Relaxed point defects in Cu2HgSnTeSe3 (Cm)

Each is one defect in a periodic cell, named by the atoms that it adds and removes. Nearby atoms may have rearranged, and its site needn't be the most stable one. Unless it was free, the lattice is the bulk crystal's, which may come from another functional.

In in place of one Sn atom (Cu24Hg12InSe36Sn11Te12, charge -1), relaxed in r2SCAN+rVV10:
96
Lattice="-12.6303 0 -5.8458 0.0761 -8.3806 11.6423 0.0761 8.3806 11.6423" pbc="T T T"
Hg -10.389 0.006 -2.984
Se -8.357 -0.005 -1.317
Te -4.267 -0.008 -1.264
Cu -8.393 -1.999 -0.009
Cu -8.393 1.985 -0.006
Cu -12.588 2.203 -0.018
Se -6.293 -2.166 1.185
Se -10.498 -2.03 1.185
Se -10.496 2.031 1.191
Se -6.29 2.165 1.178
Hg -10.445 -4.181 2.781
Sn -10.564 0 2.796
Hg -6.234 0.005 2.776
Sn -2.165 -0.002 2.816
Hg -10.446 4.191 2.781
Se -8.347 -4.176 4.462
Te -4.199 -4.193 4.531
Se -12.537 0 4.471
Te -8.414 0.004 4.526
Se -4.146 -0.002 4.484
Te -0.01 -0.004 4.543
Se -8.348 4.196 4.463
Te -4.203 4.18 4.531
Cu -12.544 -6.414 5.807
Cu -8.353 -6.153 5.807
Cu -8.35 -2.198 5.813
Cu 0.037 -2.205 5.83
Cu -12.545 -1.994 5.799
Cu -4.157 -1.989 5.823
Cu -12.546 1.99 5.804
Cu -4.159 1.982 5.826
Cu -8.346 2.215 5.809
Cu -8.351 6.171 5.82
Cu -12.539 6.415 5.804
Se -6.261 -6.352 6.987
Se -10.45 -6.227 7.005
Se -10.449 -2.165 7.009
Se -2.059 -2.164 7.03
Se -6.255 -2.031 7.021
Se -6.256 2.033 7.027
Se -10.448 2.169 7.004
Se -2.057 2.166 7.022
Se -10.449 6.23 7.011
Se -6.252 6.353 6.983
Hg -6.201 -4.261 8.575
Sn -10.508 -4.202 8.621
Sn -2.141 -4.198 8.642
Hg -10.397 0.006 8.599
Sn -6.321 -0.001 8.621
Hg -2.001 0.007 8.618
Sn -10.503 4.203 8.624
Sn -2.139 4.197 8.642
Hg -6.196 4.271 8.577
Se -12.487 -4.188 10.29
Se -4.115 -4.192 10.309
Se -8.298 -0.005 10.292
Se -12.484 4.187 10.291
Se -4.113 4.188 10.31
Te -8.359 -4.194 10.357
Te 0.013 -4.208 10.375
Te -4.176 -0.007 10.363
Te -8.355 4.174 10.358
Te 0.013 4.199 10.377
Cu -4.11 -6.183 11.639
Cu -12.51 -2.206 11.631
Cu -4.115 -2.212 11.647
Cu -8.309 -1.989 11.632
Cu -8.311 1.975 11.637
Cu -12.507 2.201 11.625
Cu -4.114 2.205 11.642
Cu -4.111 6.174 11.646
Se -2.008 -6.355 12.846
Se -6.214 -2.162 12.843
Se -10.41 -2.028 12.821
Se -2.013 -2.028 12.837
Se -10.411 2.028 12.828
Se -2.014 2.03 12.844
Se -6.213 2.162 12.838
Se -2.007 6.354 12.838
Hg -1.952 -4.2 14.435
Sn -10.474 0 14.443
Hg -6.163 0.004 14.447
Hg -1.948 4.209 14.436
Sn -6.285 -4.2 14.45
Sn -2.096 0 14.457
Sn -6.281 4.2 14.453
Se -12.457 0.001 16.09
Se -4.059 -0.002 16.136
Te -8.334 0 16.193
Te 0.059 -0.006 16.188
Cu -4.073 -1.996 17.462
Cu -4.079 1.987 17.468
Se -1.976 -2.162 18.667
Se -1.975 2.163 18.657
In -6.249 0.001 20.257
Hg -1.985 0.01 20.293

One interstitial H atom (Cu12HHg6Se18Sn6Te6, charge +1), loosely relaxed in r2SCAN+rVV10:
49
Lattice="-4.1594 -8.3806 5.8129 4.1594 -8.3806 -5.8129 8.4329 -4.1903 5.8375" pbc="T T T"
Hg 6.033 -8.367 -3.215
Se 4.218 -12.556 -1.365
Te 4.109 -8.384 -1.265
Cu 4.249 -14.546 -0.073
Cu 0.02 -14.765 -0.029
Cu 4.204 -10.602 -0.004
Cu 0.02 -10.344 -0.012
Cu 0.004 -6.405 0.004
Cu 4.162 -6.153 -0.046
Cu 0.014 -1.973 -0.007
Cu 8.434 -10.399 0.078
Se 6.323 -14.716 1.136
Se 2.145 -14.575 1.118
Se 2.126 -2.198 1.145
Se 10.509 -14.606 1.198
Se 2.106 -10.549 1.183
Se 10.531 -10.544 1.218
Se 6.304 -10.425 1.183
Se 6.215 -6.369 1.22
Se 2.1 -6.25 1.187
Sn 6.345 -16.775 2.68
Sn 2.012 -12.584 2.778
Hg 6.412 -12.594 2.783
Sn 10.404 -12.585 2.814
Hg 2.17 -8.402 2.811
Sn 6.232 -8.417 2.816
Sn 2.026 -4.211 2.777
Se 4.196 -17.025 4.226
Se 0.062 -12.557 4.464
Te 4.2 -12.55 4.478
Se 8.445 -12.562 4.497
Te -0.015 -8.385 4.523
Se 4.261 -8.381 4.479
Te 4.17 -4.174 4.523
Te 8.36 -16.741 4.555
Te 8.357 -8.38 4.571
H 4.308 -15.613 4.846
Cu 0.076 -10.58 5.79
Cu 4.275 -10.359 5.81
Cu 4.279 -6.379 5.788
Cu 4.206 -14.375 6.206
Se 2.171 -10.464 6.971
Se 6.341 -10.536 7.024
Se 6.378 -14.623 7.066
Sn 6.272 -12.554 8.635
Hg 6.386 -8.37 8.634
Hg 6.365 -16.802 8.675
Hg 2.213 -12.577 8.656
Se 4.303 -12.567 10.309

One interstitial H atom (Cu12HHg6Se18Sn6Te6, charge -1), loosely relaxed in r2SCAN+rVV10:
49
Lattice="-4.1594 -8.3806 5.8129 4.1594 -8.3806 -5.8129 8.4329 -4.1903 5.8375" pbc="T T T"
Se 4.211 -12.567 -1.345
Te 4.163 -8.37 -1.283
Te 8.277 -12.528 -1.197
Cu 0.032 -14.674 0.016
Cu 4.224 -14.533 0.017
Cu 4.209 -10.585 -0.009
Cu -0.004 -10.306 0.014
Cu 8.41 -10.256 -0.028
Cu -0.018 -6.344 0.048
Cu 4.201 -6.156 -0.003
Cu 0.014 -1.946 0.048
Se 6.295 -14.7 1.227
Se 2.121 -14.609 1.208
Se 10.499 -14.612 1.243
Se 10.49 -10.576 1.173
Se 2.112 -10.51 1.196
Se 6.318 -10.387 1.186
Se 2.105 -6.22 1.214
Se 6.264 -6.372 1.273
Se 2.09 -2.113 1.253
Sn 6.193 -16.971 2.616
Hg 6.518 -12.59 2.717
Sn 2.052 -12.564 2.779
Sn 10.44 -12.569 2.829
Hg 2.171 -8.388 2.844
Sn 6.2 -8.421 2.84
Sn 2.029 -4.179 2.804
Hg 10.448 -16.75 2.943
Hg 2.307 -16.708 2.936
Hg 6.372 -4.312 3.07
Se -0.031 -12.632 4.343
Te 4.305 -12.599 4.392
Se 4.368 -16.628 4.539
Se 8.488 -12.507 4.53
Te 8.259 -16.68 4.576
Te 0.001 -8.39 4.595
Se 4.248 -8.373 4.554
Te 8.358 -8.336 4.574
Cu -0.092 -10.664 5.727
Cu 4.274 -10.432 5.77
Cu 4.208 -14.675 5.894
Cu 4.23 -6.38 5.882
H 2.135 -12.429 5.997
Se 2.1 -11.086 6.711
Se 6.334 -14.565 7.034
Se 6.313 -10.513 7.073
Hg 6.289 -16.798 8.551
Sn 6.287 -12.559 8.666
Se 4.354 -12.513 10.397

One interstitial H atom (Cu12HHg6Se18Sn6Te6, atomic moments summing to 0.7 μB), loosely relaxed in r2SCAN+rVV10:
49
Lattice="-4.1594 -8.3806 5.8129 4.1594 -8.3806 -5.8129 8.4329 -4.1903 5.8375" pbc="T T T"
Se 4.212 -12.529 -1.411
Te 4.125 -8.391 -1.283
Cu 4.236 -14.503 -0.099
Cu 4.162 -6.161 -0.059
Cu 4.189 -10.601 -0.012
Cu 0.011 -10.35 -0.006
Cu -0.009 -6.385 0.033
Cu 0.011 -1.98 -0.001
Cu 8.41 -10.425 0.119
Se 2.146 -14.582 1.113
Se 6.316 -14.601 1.077
Se 2.129 -2.186 1.138
Se 10.505 -14.613 1.2
Se 2.103 -10.535 1.19
Se 6.273 -10.452 1.191
Se 10.521 -10.549 1.227
Se 6.208 -6.354 1.213
Se 2.105 -6.246 1.186
Sn 6.336 -16.762 2.602
Hg 1.945 -16.74 2.622
Sn 2.033 -12.584 2.769
Hg 6.451 -12.598 2.777
Sn 10.391 -12.594 2.825
Hg 2.204 -8.393 2.811
Sn 6.219 -8.418 2.793
Sn 2.05 -4.199 2.77
Hg 10.506 -8.432 2.874
Se 4.198 -17.047 4.283
Se 0.064 -12.567 4.439
Te 4.222 -12.571 4.459
Se 8.446 -12.55 4.539
Te 0.009 -8.371 4.528
Se 4.271 -8.386 4.499
Te 4.2 -4.166 4.506
Te 8.339 -16.752 4.592
Te 8.336 -8.38 4.577
H 4.316 -15.622 4.863
Cu 8.441 -18.968 5.82
Cu 0.069 -10.59 5.77
Cu 4.273 -10.388 5.807
Cu 4.281 -6.369 5.784
Cu 4.209 -14.375 6.213
Se 2.164 -10.552 6.932
Se 6.326 -10.535 7.044
Se 6.376 -14.624 7.084
Hg 2.237 -12.573 8.635
Sn 6.274 -12.553 8.656
Hg 6.327 -8.365 8.66
Se 4.301 -12.575 10.328
